Relaxed crystal structures

Y3InN (Pm-3m), relaxed in r2SCAN+rVV10:
{"group": "Pm-3m", "cell": {"a": 4.795}, "sites": [["Y", "3c", 0, 0.5, 0.5], ["In", "1a", 0, 0, 0], ["N", "1b", 0.5, 0.5, 0.5]]}

Sc9In3N2 (P-3m1), relaxed in r2SCAN+rVV10:
{"group": "P-3m1", "cell": {"a": 6.319, "c": 7.757}, "sites": [["Sc", "3e", 0.5, 0, 0], ["Sc", "6i", 0.1695, 0.8305, 0.3296], ["In", "1a", 0, 0, 0], ["In", "2d", "1/3", "2/3", 0.6654], ["N", "2d", "1/3", "2/3", 0.1623]]}

LaAl4 (I4/mmm), relaxed in r2SCAN+rVV10:
{"group": "I4/mmm", "cell": {"a": 4.353, "c": 11.123}, "sites": [["La", "2a", 0, 0, 0], ["Al", "4d", 0, 0.5, 0.25], ["Al", "4e", 0, 0, 0.3849]]}

SrAl4 (I4/mmm), relaxed in r2SCAN+rVV10:
{"group": "I4/mmm", "cell": {"a": 4.443, "c": 11.188}, "sites": [["Sr", "2a", 0, 0, 0], ["Al", "4d", 0, 0.5, 0.25], ["Al", "4e", 0, 0, 0.3835]]}

YGa (Cmcm), relaxed in r2SCAN+rVV10:
{"group": "Cmcm", "cell": {"a": 4.302, "b": 10.839, "c": 4.057}, "sites": [["Y", "4c", 0, 0.1397, 0.25], ["Ga", "4c", 0, 0.4261, 0.25]]}

Sc9In3N2 (P4/mmm), relaxed in r2SCAN+rVV10:
{"group": "P4/mmm", "cell": {"a": 4.457, "c": 13.449}, "sites": [["In", "1a", 0, 0, 0], ["In", "2g", 0, 0, 0.3315], ["Sc", "1c", 0.5, 0.5, 0], ["Sc", "2h", 0.5, 0.5, 0.329], ["Sc", "4i", 0, 0.5, 0.1651], ["Sc", "2e", 0, 0.5, 0.5], ["N", "2h", 0.5, 0.5, 0.1648]]}
